Relaxed structures: Fm-3m Mg2Ge(111) on Pn-3m SiC2N4(111)

4 cells of Mg2Ge(111) on 1 of SiC2N4(111), with [01-1] along [10-1]; the film is strained by +4.7% and +4.7% in the plane and −1.9% along its normal. The learned potential PET-MAD placed the film on the substrate, for up to three pairs of terminations. DFT then relaxed up to 6 Å on each side of the interface, with the rest of the substrate held and the rest of the film rigid, and the same atoms of each slab alone.

The interface (20 C, 28 Ge, 56 Mg, 40 N and 10 Si atoms), relaxed in r2SCAN+rVV10:
154
Lattice="9.3895 0 0 -4.6948 8.1316 0 0 0 56" pbc="T T F"
N 8.855 0.623 7.197
C 9.133 0.301 8.317
N -1.082 3.932 8.383
N 6.016 3.112 8.509
C 7.15 3.517 8.475
N 1.472 5.182 8.573
Si -0.161 5.287 8.601
N -0.875 6.764 8.6
N 3.306 3.602 8.724
C 2.371 4.34 8.675
C -0.584 7.964 8.718
N 4.302 0.99 8.82
Si 4.575 2.593 9.284
N -4.641 8.079 9.485
N 4.727 2.706 10.923
Si -4.692 8.13 11.109
N -3.329 7.33 11.749
N 0.006 1.569 11.78
N 3.333 7.343 11.755
C 0 2.711 12.139
C 4.695 2.711 12.139
C -2.347 6.776 12.139
C 2.347 6.776 12.139
N 0 3.844 12.54
N -1.366 6.21 12.54
N 1.366 6.21 12.54
Si 0 5.421 13.098
N 4.695 2.711 13.341
N 0 5.421 14.771
Si 4.695 2.711 15.014
N 3.329 1.922 15.572
N 6.061 1.922 15.572
N 4.695 4.288 15.572
C 2.347 1.355 15.973
C 7.042 1.355 15.973
C 0 5.421 15.973
C 4.695 5.421 15.973
N 1.366 0.789 16.373
N 8.024 0.789 16.373
N 4.695 6.554 16.373
Si 0 0 16.931
N 0 5.421 17.174
N 0 0 18.604
Si 0 5.421 18.848
N -1.366 4.632 19.405
N 1.366 4.632 19.405
N 0 6.998 19.405
C 0 0 19.806
C 4.695 0 19.806
C -2.347 4.066 19.806
C 2.347 4.066 19.806
N 4.708 1.154 20.112
N 3.337 3.519 20.21
N 6.062 3.519 20.234
Si 4.694 2.691 20.746
N 0.054 0.077 21.014
N 4.671 2.513 22.429
Si 8.968 0.563 22.551
N -0.642 2.258 22.716
N 0.847 6.523 22.984
C 1.84 7.226 22.974
N 2.832 7.917 22.953
C -0.793 3.355 23.188
C 4.659 3.433 23.239
C -2.807 7.621 23.618
N 0.833 0.152 23.664
N -1.047 4.467 23.656
N -1.786 7.012 23.689
N 4.67 4.294 24.088
Si -0.365 6.049 24.131
Mg 6.514 4.418 25.17
Mg 3.2 4.701 25.573
Mg 0.455 0.72 25.787
Mg 5.079 0.888 25.981
Ge 0.452 6.208 26.352
Ge 2.738 2.124 26.537
Ge 7.418 2.118 26.502
Ge 5.14 6.207 26.741
Mg 0.333 3.506 27.319
Mg 2.821 7.521 27.339
Mg -1.978 7.441 27.454
Mg 5.095 3.519 27.667
Mg 7.411 2.099 29.246
Mg 2.689 2.112 29.254
Mg 0.333 6.153 29.324
Mg 5.062 6.195 29.381
Ge 0.353 3.478 30.142
Ge 2.659 7.514 30.137
Ge -1.954 7.532 30.197
Ge 5.058 3.453 30.275
Mg 0.357 0.753 31.083
Mg 5.051 0.753 31.083
Mg -1.991 4.819 31.083
Mg 2.704 4.819 31.083
Mg 0.356 3.463 32.914
Mg 5.051 3.463 32.914
Mg -1.991 7.529 32.914
Mg 2.704 7.529 32.914
Ge 0.356 0.753 33.794
Ge 5.051 0.753 33.794
Ge -1.991 4.819 33.794
Ge 2.704 4.819 33.794
Mg 2.704 2.108 34.674
Mg 7.399 2.108 34.674
Mg 0.357 6.174 34.674
Mg 5.051 6.174 34.674
Mg 0.356 0.753 36.505
Mg 5.051 0.753 36.505
Mg -1.991 4.819 36.505
Mg 2.704 4.819 36.505
Ge 2.704 2.108 37.385
Ge 7.399 2.108 37.385
Ge 0.356 6.174 37.385
Ge 5.051 6.174 37.385
Mg 0.357 3.464 38.265
Mg 5.051 3.464 38.265
Mg -1.991 7.53 38.265
Mg 2.704 7.53 38.265
Mg 2.704 2.108 40.096
Mg 7.399 2.108 40.096
Mg 0.356 6.174 40.096
Mg 5.051 6.174 40.096
Ge 0.356 3.463 40.976
Ge 5.051 3.463 40.976
Ge -1.991 7.529 40.976
Ge 2.704 7.529 40.976
Mg 0.357 0.753 41.856
Mg 5.051 0.753 41.856
Mg -1.991 4.819 41.856
Mg 2.704 4.819 41.856
Mg 0.356 3.463 43.687
Mg 5.051 3.463 43.687
Mg -1.991 7.529 43.687
Mg 2.704 7.529 43.687
Ge 0.355 0.751 44.552
Ge 5.05 0.751 44.552
Ge -1.992 4.817 44.552
Ge 2.702 4.817 44.552
Mg 2.704 2.109 45.468
Mg 7.399 2.109 45.468
Mg 0.357 6.175 45.468
Mg 5.052 6.175 45.468
Mg 0.356 0.753 47.257
Mg 5.051 0.753 47.257
Mg -1.992 4.819 47.257
Mg 2.703 4.819 47.257
Ge 2.703 2.103 48.23
Ge 7.398 2.103 48.23
Ge 0.356 6.168 48.23
Ge 5.051 6.168 48.23
Mg 0.354 3.462 48.82
Mg 5.049 3.462 48.82
Mg -1.993 7.527 48.82
Mg 2.702 7.527 48.82

The strained slab of Fm-3m Mg2Ge(111) alone (28 Ge and 56 Mg atoms), relaxed in r2SCAN+rVV10:
84
Lattice="9.3895 0 0 -4.6948 8.1316 0 0 0 36" pbc="T T F"
Mg 0.368 0.76 6.562
Mg 5.065 0.76 6.564
Mg -1.978 4.827 6.562
Mg 2.718 4.826 6.564
Ge 2.715 2.114 7.159
Ge 7.41 2.115 7.16
Ge 0.367 6.179 7.159
Ge 5.063 6.18 7.16
Mg 0.37 3.471 8.131
Mg 5.066 3.469 8.132
Mg -1.977 7.537 8.131
Mg 2.719 7.534 8.132
Mg 2.72 2.117 9.92
Mg 7.416 2.115 9.921
Mg 0.373 6.182 9.92
Mg 5.069 6.181 9.921
Ge 0.371 3.471 10.834
Ge 5.066 3.471 10.834
Ge -1.976 7.537 10.834
Ge 2.718 7.537 10.834
Mg 0.371 0.76 11.701
Mg 5.066 0.76 11.701
Mg -1.976 4.826 11.701
Mg 2.719 4.826 11.701
Mg 0.371 3.47 13.532
Mg 5.066 3.47 13.532
Mg -1.976 7.536 13.532
Mg 2.718 7.536 13.532
Ge 0.371 0.76 14.412
Ge 5.066 0.76 14.412
Ge -1.976 4.826 14.412
Ge 2.718 4.826 14.412
Mg 2.719 2.115 15.292
Mg 7.413 2.115 15.292
Mg 0.371 6.181 15.292
Mg 5.066 6.181 15.292
Mg 0.371 0.76 17.123
Mg 5.066 0.76 17.123
Mg -1.976 4.826 17.123
Mg 2.719 4.826 17.123
Ge 2.719 2.115 18.003
Ge 7.413 2.115 18.003
Ge 0.371 6.181 18.003
Ge 5.066 6.181 18.003
Mg 0.371 3.471 18.883
Mg 5.066 3.471 18.883
Mg -1.976 7.537 18.883
Mg 2.719 7.537 18.883
Mg 2.719 2.115 20.714
Mg 7.413 2.115 20.714
Mg 0.371 6.181 20.714
Mg 5.066 6.181 20.714
Ge 0.371 3.47 21.594
Ge 5.066 3.47 21.594
Ge -1.976 7.536 21.594
Ge 2.718 7.536 21.594
Mg 0.371 0.76 22.474
Mg 5.066 0.76 22.474
Mg -1.976 4.826 22.474
Mg 2.719 4.826 22.474
Mg 0.371 3.47 24.305
Mg 5.066 3.47 24.305
Mg -1.976 7.536 24.305
Mg 2.718 7.536 24.305
Ge 0.37 0.758 25.17
Ge 5.064 0.758 25.17
Ge -1.978 4.824 25.17
Ge 2.717 4.824 25.17
Mg 2.719 2.116 26.086
Mg 7.414 2.116 26.086
Mg 0.372 6.182 26.086
Mg 5.067 6.182 26.086
Mg 0.37 0.76 27.875
Mg 5.065 0.76 27.875
Mg -1.977 4.826 27.875
Mg 2.718 4.826 27.875
Ge 2.718 2.11 28.849
Ge 7.413 2.11 28.849
Ge 0.371 6.175 28.849
Ge 5.065 6.175 28.849
Mg 0.369 3.469 29.438
Mg 5.064 3.469 29.438
Mg -1.978 7.534 29.438
Mg 2.716 7.534 29.438
